Relaxed structures from a DFT study of V on W's site at the coherent twin boundary on (112) in W (Im-3m)

They can include metastable forms and reference structures, such as a clean host or a free molecule. Learned potentials proposed many of the starting structures, and made any amorphous part.

A guest at one site (VW167), relaxed in r2SCAN with the slip held:
168
Lattice="0 -8.9631 0 8.2331 4.4815 0 0 0 36.4246" pbc="T T T"
W 0.916 -6.722 1.217
W 3.661 -6.722 1.216
W 0.917 -2.241 1.217
W 3.661 -2.241 1.217
W 6.406 -2.241 1.217
W 6.406 2.241 1.216
W 0.005 -4.482 2.513
W 2.749 -4.481 2.511
W 5.493 -4.481 2.512
W 0.005 0 2.513
W 2.749 0 2.511
W 5.493 -0.001 2.512
W 1.837 -6.722 3.808
W 1.837 -2.241 3.809
W 4.581 -2.241 3.809
W 7.328 -2.241 3.812
W 4.581 2.241 3.807
W 7.325 2.241 3.807
W 0.926 -4.482 5.095
W 3.67 -4.482 5.095
W 6.415 -4.481 5.095
W 0.926 0 5.095
W 3.67 0 5.095
W 6.415 -0.001 5.095
W 0.005 -6.722 6.409
W 2.738 -6.722 6.396
W 2.74 -2.241 6.398
W 5.488 -2.241 6.394
W 5.488 2.241 6.393
W 8.231 2.241 6.394
W 1.829 -4.493 7.662
W 4.577 -4.482 7.656
W 7.328 -4.477 7.66
W 1.829 0.011 7.662
W 4.577 0.001 7.656
W 7.328 -0.005 7.66
V 0.911 -6.722 9.022
W 3.62 -6.722 9.022
W 0.899 -2.241 9.022
W 3.656 -2.241 9.022
W 6.413 -2.241 9.022
W 6.384 2.241 9.022
W 1.829 -4.493 10.382
W 4.577 -4.482 10.389
W 7.328 -4.477 10.384
W 1.829 0.011 10.382
W 4.577 0.001 10.389
W 7.328 -0.005 10.384
W 0.005 -6.722 11.636
W 2.738 -6.722 11.648
W 2.74 -2.241 11.647
W 5.488 -2.241 11.651
W 5.488 2.241 11.651
W 8.231 2.241 11.651
W 0.926 -4.482 12.949
W 3.67 -4.482 12.95
W 6.415 -4.481 12.95
W 0.926 0 12.949
W 3.67 0 12.95
W 6.415 -0.001 12.95
W 1.837 -6.722 14.237
W 1.837 -2.241 14.235
W 4.581 -2.241 14.235
W 7.328 -2.241 14.233
W 4.581 2.241 14.237
W 7.325 2.241 14.237
W 0.005 -4.482 15.532
W 2.749 -4.481 15.533
W 5.493 -4.481 15.533
W 0.005 0 15.532
W 2.749 0 15.533
W 5.493 -0.001 15.533
W 0.916 -6.722 16.828
W 3.661 -6.722 16.828
W 0.917 -2.241 16.828
W 3.661 -2.241 16.828
W 6.406 -2.241 16.828
W 6.406 2.241 16.829
W 1.83 -4.482 18.124
W 4.574 -4.481 18.124
W 7.319 -4.481 18.124
W 1.83 0 18.124
W 4.574 0 18.124
W 7.319 0 18.124
W 2.743 -6.722 19.419
W 2.743 -2.241 19.419
W 5.488 -2.241 19.419
W 8.232 -2.241 19.419
W 5.488 2.241 19.419
W 8.232 2.241 19.419
W 0.911 -4.481 20.715
W 3.656 -4.481 20.715
W 6.4 -4.482 20.715
W 0.911 0 20.715
W 3.656 0 20.715
W 6.4 0 20.715
W 1.823 -6.722 22.011
W 1.823 -2.241 22.011
W 4.567 -2.241 22.011
W 7.311 -2.241 22.011
W 4.567 2.241 22.011
W 7.311 2.241 22.011
W 2.734 -4.482 23.299
W 5.478 -4.482 23.299
W 8.222 -4.482 23.299
W 2.734 0 23.299
W 5.478 0 23.299
W 8.222 0 23.299
W 0.915 -6.722 24.599
W 3.659 -6.722 24.599
W 0.915 -2.241 24.599
W 3.66 -2.241 24.599
W 6.404 -2.241 24.599
W 6.404 2.241 24.599
W 1.823 -4.482 25.864
W 4.568 -4.482 25.864
W 7.312 -4.482 25.864
W 1.823 0 25.864
W 4.568 0 25.864
W 7.312 0 25.864
W 0.012 -6.722 27.235
W 2.757 -6.722 27.235
W 0.012 -2.241 27.235
W 2.757 -2.241 27.235
W 5.501 -2.241 27.235
W 5.501 2.241 27.235
W 1.823 -4.482 28.605
W 4.568 -4.482 28.606
W 7.312 -4.482 28.605
W 1.823 0 28.605
W 4.568 0 28.606
W 7.312 0 28.605
W 0.915 -6.722 29.87
W 3.659 -6.722 29.87
W 0.915 -2.241 29.87
W 3.66 -2.241 29.87
W 6.404 -2.241 29.87
W 6.404 2.241 29.87
W 2.734 -4.482 31.171
W 5.478 -4.482 31.171
W 8.222 -4.482 31.171
W 2.734 0 31.171
W 5.478 0 31.171
W 8.222 0 31.171
W 1.823 -6.722 32.458
W 1.823 -2.241 32.458
W 4.567 -2.241 32.458
W 7.311 -2.241 32.458
W 4.567 2.241 32.458
W 7.311 2.241 32.458
W 0.911 -4.481 33.755
W 3.656 -4.481 33.755
W 6.4 -4.482 33.755
W 0.911 0 33.755
W 3.656 0 33.755
W 6.4 0 33.755
W 2.743 -6.722 35.05
W 2.743 -2.241 35.05
W 5.488 -2.241 35.051
W 8.232 -2.241 35.05
W 5.488 2.241 35.05
W 8.232 2.241 35.05
W 1.83 -4.482 36.346
W 4.574 -4.481 36.346
W 7.319 -4.481 36.346
W 1.83 0 36.346
W 4.574 0 36.346
W 7.319 0 36.346

A guest at one site (VW167), relaxed in r2SCAN with the slip held:
168
Lattice="0 -8.9631 0 8.2331 4.4815 0 0 0 36.4246" pbc="T T T"
W 0.917 -6.723 1.218
W 3.661 -6.722 1.218
W 0.917 -2.241 1.218
W 3.661 -2.241 1.218
W 6.406 -2.241 1.218
W 6.406 2.241 1.218
W 0.004 -4.482 2.512
W 2.748 -4.482 2.515
W 5.493 -4.482 2.515
W 0.007 0 2.518
W 2.749 0 2.512
W 5.493 0 2.512
W 1.837 -6.722 3.81
W 1.837 -2.241 3.81
W 4.581 -2.241 3.809
W 7.325 -2.241 3.808
W 4.581 2.241 3.809
W 7.325 2.241 3.808
W 0.924 -4.482 5.095
W 3.669 -4.482 5.1
W 6.415 -4.482 5.097
W 0.931 0 5.107
W 3.665 0 5.1
W 6.413 0 5.094
W 0.003 -6.728 6.395
W 2.738 -6.735 6.399
W 0.003 -2.235 6.395
W 2.738 -2.228 6.399
W 5.487 -2.241 6.393
W 5.487 2.241 6.393
V 1.845 0 7.627
W 1.835 -4.482 7.653
W 4.589 -4.482 7.654
W 7.349 -4.482 7.656
W 4.562 0 7.655
W 7.317 0 7.655
W 0.91 -6.732 9.013
W 3.642 -6.725 9.014
W 0.91 -2.231 9.013
W 3.642 -2.238 9.014
W 6.394 -2.243 9.021
W 6.394 2.243 9.021
W 1.831 0 10.349
W 1.833 -4.482 10.386
W 4.575 -4.482 10.39
W 7.321 -4.482 10.389
W 4.581 0 10.387
W 7.328 0 10.388
W 0 -6.723 11.649
W 2.742 -6.725 11.648
W 0 -2.24 11.649
W 2.742 -2.238 11.648
W 5.487 -2.24 11.651
W 5.487 2.24 11.651
W 3.668 -4.482 12.949
W 0.927 0 12.94
W 3.668 0 12.944
W 0.926 -4.482 12.95
W 6.414 -4.482 12.951
W 6.415 0 12.951
W 1.837 -6.723 14.235
W 1.837 -2.24 14.235
W 4.581 -2.24 14.237
W 7.326 -2.242 14.236
W 4.581 2.24 14.237
W 7.326 2.242 14.236
W 0.005 -4.482 15.534
W 2.749 -4.482 15.533
W 5.493 -4.482 15.533
W 0.005 0 15.532
W 2.748 0 15.532
W 5.492 0 15.532
W 0.917 -6.722 16.828
W 3.661 -6.723 16.828
W 0.917 -2.241 16.828
W 3.661 -2.241 16.828
W 6.406 -2.241 16.829
W 6.406 2.241 16.829
W 1.83 -4.482 18.124
W 4.575 -4.482 18.124
W 7.319 -4.482 18.124
W 1.83 0 18.123
W 4.575 0 18.124
W 7.319 0 18.124
W -0.001 -6.722 19.419
W 2.744 -6.722 19.419
W -0.001 -2.241 19.419
W 2.744 -2.241 19.419
W 5.488 -2.241 19.419
W 5.488 2.241 19.419
W 0.912 -4.482 20.715
W 3.656 -4.482 20.715
W 6.4 -4.482 20.715
W 0.911 0 20.715
W 3.656 0 20.715
W 6.4 0 20.715
W 1.823 -6.722 22.012
W 1.823 -2.241 22.012
W 4.567 -2.241 22.012
W 7.312 -2.241 22.012
W 4.567 2.241 22.012
W 7.312 2.241 22.012
W 2.734 -4.482 23.299
W 5.478 -4.482 23.299
W 8.222 -4.482 23.299
W 2.734 0 23.299
W 5.478 0 23.299
W 8.222 0 23.299
W 0.915 -6.722 24.6
W 3.659 -6.722 24.6
W 0.915 -2.241 24.6
W 3.659 -2.241 24.6
W 6.404 -2.241 24.6
W 6.404 2.241 24.6
W 1.823 -4.482 25.865
W 4.567 -4.482 25.865
W 7.312 -4.482 25.865
W 1.823 0 25.865
W 4.567 0 25.865
W 7.311 0 25.864
W 0.011 -6.722 27.236
W 2.755 -6.722 27.236
W 0.011 -2.241 27.236
W 2.755 -2.241 27.236
W 5.5 -2.241 27.236
W 5.5 2.241 27.236
W 1.823 -4.482 28.606
W 4.567 -4.482 28.607
W 7.311 -4.482 28.606
W 1.822 0 28.606
W 4.567 0 28.606
W 7.311 0 28.606
W 0.914 -6.722 29.871
W 3.659 -6.722 29.871
W 0.914 -2.241 29.871
W 3.659 -2.241 29.871
W 6.403 -2.241 29.871
W 6.403 2.241 29.871
W 2.733 -4.482 31.172
W 5.477 -4.482 31.172
W 8.222 -4.482 31.172
W 2.733 0 31.172
W 5.477 0 31.172
W 8.222 0 31.172
W 1.822 -6.722 32.459
W 1.822 -2.241 32.459
W 4.567 -2.241 32.459
W 7.311 -2.241 32.459
W 4.567 2.241 32.459
W 7.311 2.241 32.459
W 0.911 -4.482 33.756
W 3.655 -4.482 33.756
W 6.4 -4.482 33.756
W 0.911 0 33.756
W 3.655 0 33.756
W 6.4 0 33.756
W 2.743 -6.722 35.052
W 2.743 -2.241 35.052
W 5.487 -2.241 35.051
W 8.232 -2.241 35.052
W 5.487 2.241 35.051
W 8.232 2.241 35.052
W 1.83 -4.482 36.347
W 4.574 -4.482 36.348
W 7.319 -4.482 36.348
W 1.83 0 36.348
W 4.574 0 36.347
W 7.319 0 36.347

A guest at one site (VW167), relaxed in r2SCAN with the slip held:
168
Lattice="0 -8.9631 0 8.2331 4.4815 0 0 0 36.4246" pbc="T T T"
W 0.917 -6.722 1.217
W 3.661 -6.722 1.217
W 0.916 -2.241 1.219
W 3.661 -2.241 1.219
W 6.407 -2.241 1.222
W 6.405 2.241 1.217
W 0.004 -4.482 2.513
W 2.748 -4.482 2.511
W 5.493 -4.481 2.512
W 0.004 0 2.513
W 2.748 0 2.511
W 5.493 0 2.512
W 1.831 -6.722 3.812
W 1.834 -2.241 3.811
W 4.581 -2.241 3.808
W 7.33 -2.241 3.819
W 4.58 2.241 3.806
W 7.324 2.241 3.807
W 0.92 -4.492 5.096
W 3.667 -4.482 5.092
W 6.418 -4.475 5.094
W 0.92 0.01 5.096
W 3.667 0.001 5.092
W 6.418 -0.006 5.094
W 2.725 -6.722 6.388
W 2.746 -2.241 6.39
W 5.502 -2.241 6.387
V 8.227 -2.241 6.378
W 5.483 2.241 6.388
W 8.231 2.241 6.389
W 1.828 -4.489 7.646
W 4.581 -4.481 7.65
W 7.331 -4.465 7.641
W 1.828 0.007 7.646
W 4.581 -0.001 7.65
W 7.331 -0.016 7.641
W 0.897 -6.722 9.002
W 3.646 -6.722 9.016
W 0.903 -2.241 9.017
W 3.648 -2.241 9.018
W 6.397 -2.241 9.011
W 6.395 2.241 9.012
W 1.837 -4.482 10.387
W 4.581 -4.482 10.388
W 7.327 -4.483 10.384
W 1.837 0 10.387
W 4.581 0 10.388
W 7.327 0.001 10.384
W 0 -6.722 11.648
W 2.743 -6.722 11.649
W 0 -2.241 11.65
W 5.489 2.241 11.649
W 2.744 -2.241 11.651
W 5.489 -2.241 11.651
W 0.927 -4.482 12.95
W 0.927 0 12.95
W 3.671 -4.482 12.951
W 6.416 -4.481 12.95
W 3.671 0 12.951
W 6.416 0 12.95
W 1.837 -6.722 14.237
W 1.837 -2.241 14.238
W 4.582 -2.241 14.238
W 7.326 -2.241 14.237
W 4.581 2.241 14.237
W 7.326 2.241 14.238
W 0.004 -4.482 15.534
W 2.749 -4.481 15.534
W 5.493 -4.481 15.534
W 0.004 0 15.534
W 2.749 0 15.534
W 5.493 0 15.534
W 0.916 -6.722 16.83
W 3.661 -6.722 16.83
W 0.916 -2.241 16.83
W 3.661 -2.241 16.83
W 6.405 -2.241 16.83
W 6.405 2.241 16.83
W 1.83 -4.482 18.125
W 4.574 -4.482 18.125
W 7.318 -4.482 18.125
W 1.83 0 18.125
W 4.574 0 18.125
W 7.318 0 18.125
W 2.743 -6.722 19.421
W 2.743 -2.241 19.421
W 5.487 -2.241 19.42
W 8.231 -2.241 19.42
W 5.487 2.241 19.42
W 8.231 2.241 19.42
W 0.911 -4.482 20.716
W 3.655 -4.482 20.716
W 6.399 -4.482 20.716
W 0.911 0 20.716
W 3.655 0 20.716
W 6.399 0 20.716
W 1.822 -6.722 22.013
W 1.822 -2.241 22.013
W 4.566 -2.241 22.013
W 7.311 -2.241 22.013
W 4.566 2.241 22.013
W 7.311 2.241 22.013
W 2.733 -4.482 23.3
W 5.477 -4.482 23.3
W 8.222 -4.482 23.3
W 2.733 0 23.3
W 5.477 0 23.3
W 8.222 0 23.3
W 0.914 -6.722 24.601
W 3.659 -6.722 24.601
W 0.914 -2.241 24.601
W 3.659 -2.241 24.601
W 6.403 -2.241 24.601
W 6.403 2.241 24.601
W 1.822 -4.482 25.865
W 4.567 -4.482 25.865
W 7.311 -4.482 25.865
W 1.822 0 25.865
W 4.567 0 25.865
W 7.311 0 25.865
W 0.011 -6.722 27.236
W 2.756 -6.722 27.236
W 0.011 -2.241 27.236
W 2.756 -2.241 27.236
W 5.5 -2.241 27.236
W 5.5 2.241 27.236
W 1.824 -4.482 28.607
W 4.568 -4.482 28.607
W 7.312 -4.481 28.607
W 1.824 0 28.607
W 4.568 0 28.607
W 7.312 0 28.607
W 0.916 -6.722 29.872
W 3.66 -6.722 29.872
W 0.916 -2.241 29.872
W 3.66 -2.241 29.872
W 6.404 -2.241 29.872
W 6.404 2.241 29.872
W 2.734 -4.481 31.172
W 5.478 -4.482 31.172
W 8.223 -4.482 31.172
W 2.734 0 31.172
W 5.478 0 31.172
W 8.223 0 31.172
W 1.823 -6.722 32.46
W 1.823 -2.241 32.46
W 4.568 -2.241 32.46
W 7.312 -2.241 32.459
W 4.568 2.241 32.459
W 7.312 2.241 32.459
W 0.912 -4.482 33.756
W 3.656 -4.481 33.756
W 6.401 -4.481 33.756
W 0.912 0 33.756
W 3.656 0 33.756
W 6.401 0 33.756
W 2.744 -6.722 35.051
W -0.001 -2.241 35.052
W 2.744 -2.241 35.052
W 5.488 -2.241 35.052
W 8.232 -2.241 35.053
W 5.488 2.241 35.051
W 1.83 -4.482 36.347
W 4.575 -4.481 36.347
W 7.319 -4.481 36.348
W 1.83 0 36.347
W 4.575 0 36.347
W 7.319 0 36.348

A guest at one site (VW167), relaxed in r2SCAN with the slip held:
168
Lattice="0 -8.9631 0 8.2331 4.4815 0 0 0 36.4246" pbc="T T T"
V 0.916 -6.722 1.21
W 3.644 -6.722 1.211
W 0.916 -2.241 1.211
W 3.665 -2.241 1.212
W 6.422 -2.241 1.211
W 6.4 2.241 1.21
W 0.009 -8.952 2.495
W 0.009 -4.493 2.495
W 2.744 -4.488 2.499
W 5.495 -4.481 2.503
W 2.744 0.006 2.499
W 5.495 -0.001 2.503
W 1.831 -6.722 3.781
W 1.838 -2.241 3.796
W 4.582 -2.241 3.797
W 7.331 -2.241 3.79
W 4.58 2.241 3.795
W 7.328 2.241 3.792
W 0.926 -4.482 5.079
W 3.67 -4.482 5.082
W 6.416 -4.481 5.082
W 0.926 0.001 5.079
W 3.67 0 5.082
W 6.416 0 5.082
W -0.001 -6.722 6.381
W 2.742 -6.722 6.376
W 0 -2.241 6.38
W 2.744 -2.241 6.382
W 5.489 -2.241 6.382
W 5.489 2.241 6.38
W 1.836 -4.482 7.645
W 4.58 -4.482 7.646
W 7.325 -4.482 7.646
W 1.836 0.001 7.645
W 4.58 0.001 7.646
W 7.325 0 7.646
W 0.904 -6.722 9.016
W 3.648 -6.722 9.016
W 0.904 -2.241 9.016
W 3.648 -2.241 9.017
W 6.392 -2.241 9.017
W 6.392 2.241 9.017
W 1.837 -4.482 10.387
W 4.581 -4.482 10.388
W 7.325 -4.482 10.388
W 1.837 0 10.387
W 4.581 0 10.388
W 7.325 0 10.388
W 0 -6.722 11.652
W 2.744 -6.722 11.652
W 0 -2.241 11.652
W 2.744 -2.241 11.652
W 5.489 -2.241 11.652
W 5.489 2.241 11.652
W 0.926 -4.482 12.953
W 3.671 -4.482 12.953
W 6.415 -4.482 12.953
W 0.926 0 12.953
W 3.671 0 12.953
W 6.415 0 12.953
W 1.837 -6.722 14.24
W 1.837 -2.241 14.24
W 4.581 -2.241 14.24
W 7.326 -2.241 14.24
W 4.581 2.241 14.24
W 7.326 2.241 14.24
W 0.004 -4.482 15.537
W 2.749 -4.482 15.537
W 5.493 -4.482 15.537
W 0.004 0 15.537
W 2.749 0 15.537
W 5.493 0 15.537
W 0.916 -6.722 16.832
W 3.661 -6.722 16.832
W 0.916 -2.241 16.832
W 3.661 -2.241 16.832
W 6.405 -2.241 16.832
W 6.405 2.241 16.832
W 1.83 -4.482 18.128
W 4.574 -4.482 18.128
W 7.318 -4.482 18.128
W 1.83 0 18.128
W 4.574 0 18.128
W 7.318 0 18.128
W 2.743 -6.722 19.423
W 2.743 -2.241 19.423
W 5.487 -2.241 19.423
W 8.232 -2.241 19.423
W 5.487 2.241 19.423
W 8.232 2.241 19.423
W 0.911 -4.482 20.719
W 3.655 -4.482 20.719
W 6.399 -4.482 20.719
W 0.911 0 20.719
W 3.655 0 20.719
W 6.399 0 20.719
W 1.822 -6.722 22.015
W 1.822 -2.241 22.015
W 4.567 -2.241 22.015
W 7.311 -2.241 22.015
W 4.567 2.241 22.015
W 7.311 2.241 22.015
W 2.733 -4.482 23.303
W 5.477 -4.482 23.303
W 8.222 -4.482 23.303
W 2.733 0 23.303
W 5.477 0 23.303
W 8.222 0 23.303
W 0.914 -6.722 24.604
W 3.659 -6.722 24.603
W 0.915 -2.241 24.603
W 3.659 -2.241 24.603
W 6.403 -2.241 24.604
W 6.403 2.241 24.603
W 1.823 -4.482 25.868
W 4.567 -4.482 25.868
W 7.311 -4.482 25.868
W 1.823 0 25.868
W 4.567 0 25.868
W 7.311 0 25.868
W 0.011 -6.722 27.239
W 2.755 -6.722 27.239
W 0.011 -2.241 27.239
W 2.756 -2.241 27.239
W 5.5 -2.241 27.239
W 5.5 2.241 27.239
W 1.823 -4.482 28.61
W 4.568 -4.481 28.61
W 7.312 -4.481 28.61
W 1.823 0 28.61
W 4.568 0 28.61
W 7.312 0 28.61
W 0.915 -6.722 29.875
W 3.659 -6.722 29.874
W 0.915 -2.241 29.875
W 3.659 -2.241 29.875
W 6.404 -2.241 29.876
W 6.404 2.241 29.874
W 2.733 -4.481 31.175
W 5.478 -4.481 31.175
W 8.222 -4.481 31.176
W 2.733 0 31.175
W 5.478 0 31.175
W 8.222 0 31.176
W 1.823 -6.722 32.462
W 1.822 -2.241 32.463
W 4.566 -2.241 32.464
W 7.313 -2.241 32.467
W 4.566 2.241 32.461
W 7.311 2.241 32.461
W 0.911 -4.482 33.76
W 3.654 -4.482 33.758
W 6.399 -4.481 33.758
W 0.911 0.001 33.76
W 3.654 0 33.758
W 6.399 0 33.758
W 0.004 -6.722 35.066
W 2.737 -6.722 35.058
W 2.74 -2.241 35.056
W 5.488 -2.241 35.053
W 5.486 2.241 35.051
W 8.23 2.241 35.052
W 4.572 -4.482 36.344
W 7.323 -4.475 36.347
W 4.572 0.001 36.344
W 7.323 -0.006 36.347
W 1.824 -4.493 36.351
W 1.824 0.012 36.351

A guest at one site (VW167), relaxed in r2SCAN with the slip held:
168
Lattice="0 -8.9631 0 8.2331 4.4815 0 0 0 36.4246" pbc="T T T"
W 0.922 -6.734 1.201
W 3.657 -6.729 1.205
W 0.922 -2.229 1.201
W 3.657 -2.234 1.205
W 6.407 -2.242 1.208
W 6.407 2.242 1.208
W 0.007 -4.482 2.496
W 2.75 -4.482 2.5
W 5.494 -4.482 2.501
W 0.01 0 2.494
W 2.743 0 2.486
W 5.492 0 2.499
W 1.837 -6.723 3.793
W 1.837 -2.24 3.793
W 4.581 -2.241 3.795
W 7.326 -2.241 3.795
W 4.581 2.241 3.795
W 7.326 2.241 3.795
W 0.926 -4.482 5.08
W 3.67 -4.482 5.082
W 6.416 -4.482 5.082
W 0.926 0 5.081
W 3.669 0 5.077
W 6.415 0 5.08
W 0 -6.722 6.382
W 2.744 -6.723 6.381
W 0 -2.241 6.382
W 2.744 -2.24 6.381
W 5.488 -2.24 6.382
W 5.488 2.24 6.382
W 1.836 -4.482 7.646
W 4.58 -4.482 7.647
W 7.325 -4.482 7.647
W 1.837 0 7.645
W 4.58 0 7.645
W 7.325 0 7.646
W 0.904 -6.722 9.017
W 3.648 -6.723 9.017
W 0.904 -2.241 9.017
W 3.648 -2.241 9.017
W 6.392 -2.241 9.017
W 6.392 2.241 9.017
W 1.837 -4.482 10.388
W 4.581 -4.482 10.388
W 7.325 -4.482 10.389
W 1.837 0 10.388
W 4.581 0 10.388
W 7.326 0 10.388
W 0 -6.722 11.653
W 2.745 -6.722 11.653
W 0 -2.241 11.653
W 2.745 -2.241 11.653
W 5.489 -2.241 11.653
W 5.489 2.241 11.653
W 0.926 -4.482 12.953
W 3.671 -4.482 12.953
W 6.415 -4.482 12.953
W 0.926 0 12.953
W 3.671 0 12.953
W 6.415 0 12.953
W 1.837 -6.722 14.241
W 1.837 -2.241 14.241
W 4.581 -2.241 14.241
W 7.326 -2.241 14.241
W 4.581 2.241 14.241
W 7.326 2.241 14.241
W 0.004 -4.482 15.537
W 2.749 -4.482 15.537
W 5.493 -4.482 15.537
W 0.004 0 15.537
W 2.749 0 15.537
W 5.493 0 15.537
W 0.916 -6.722 16.833
W 3.661 -6.722 16.833
W 0.916 -2.241 16.833
W 3.661 -2.241 16.833
W 6.405 -2.241 16.833
W 6.405 2.241 16.833
W 1.83 -4.482 18.128
W 4.574 -4.482 18.128
W 7.318 -4.482 18.129
W 1.83 0 18.128
W 4.574 0 18.128
W 7.318 0 18.128
W 2.743 -6.722 19.424
W 2.743 -2.241 19.424
W 5.487 -2.241 19.424
W 8.232 -2.241 19.424
W 5.487 2.241 19.424
W 8.232 2.241 19.424
W 0.911 -4.482 20.72
W 3.655 -4.482 20.72
W 6.399 -4.482 20.72
W 0.911 0 20.72
W 3.655 0 20.72
W 6.399 0 20.72
W 1.822 -6.722 22.016
W 1.822 -2.241 22.016
W 4.567 -2.241 22.016
W 7.311 -2.241 22.016
W 4.567 2.241 22.016
W 7.311 2.241 22.016
W 2.733 -4.482 23.304
W 5.477 -4.482 23.304
W 8.222 -4.482 23.304
W 2.733 0 23.304
W 5.477 0 23.304
W 8.222 0 23.304
W 0.914 -6.722 24.604
W 3.659 -6.722 24.604
W 0.914 -2.241 24.604
W 3.659 -2.241 24.604
W 6.403 -2.241 24.604
W 6.403 2.241 24.604
W 1.822 -4.482 25.869
W 4.566 -4.482 25.869
W 7.311 -4.482 25.869
W 1.822 0 25.869
W 4.567 0 25.868
W 7.311 0 25.868
W 0.011 -6.723 27.24
W 2.755 -6.722 27.24
W 0.011 -2.241 27.24
W 2.755 -2.241 27.24
W 5.5 -2.241 27.239
W 5.5 2.241 27.239
W 1.823 -4.482 28.611
W 4.568 -4.482 28.611
W 7.312 -4.482 28.612
W 1.822 0 28.612
W 4.568 0 28.61
W 7.312 0 28.61
W 0.915 -6.723 29.876
W 3.659 -6.722 29.875
W 0.915 -2.24 29.876
W 3.659 -2.241 29.875
W 6.404 -2.241 29.875
W 6.404 2.241 29.875
W 2.733 -4.482 31.177
W 5.477 -4.482 31.177
W 8.224 -4.482 31.18
W 2.734 0 31.176
W 5.477 0 31.175
W 8.222 0 31.175
W 1.822 -6.723 32.464
W 1.822 -2.24 32.464
W 4.566 -2.241 32.462
W 7.311 -2.241 32.462
W 4.566 2.241 32.462
W 7.311 2.241 32.462
W 0.909 -4.482 33.757
W 3.652 -4.482 33.761
W 6.4 -4.482 33.758
W 0.916 0 33.771
W 3.649 0 33.763
W 6.398 0 33.756
W 5.485 -2.24 35.049
W 5.485 2.24 35.049
W 0.003 -6.729 35.052
W 2.738 -6.734 35.056
W 0.003 -2.234 35.052
W 2.738 -2.229 35.056
W 1.83 -4.482 36.341
W 4.579 -4.482 36.342
W 7.335 -4.482 36.341
V 1.83 0 36.341
W 4.557 0 36.341
W 7.314 0 36.34
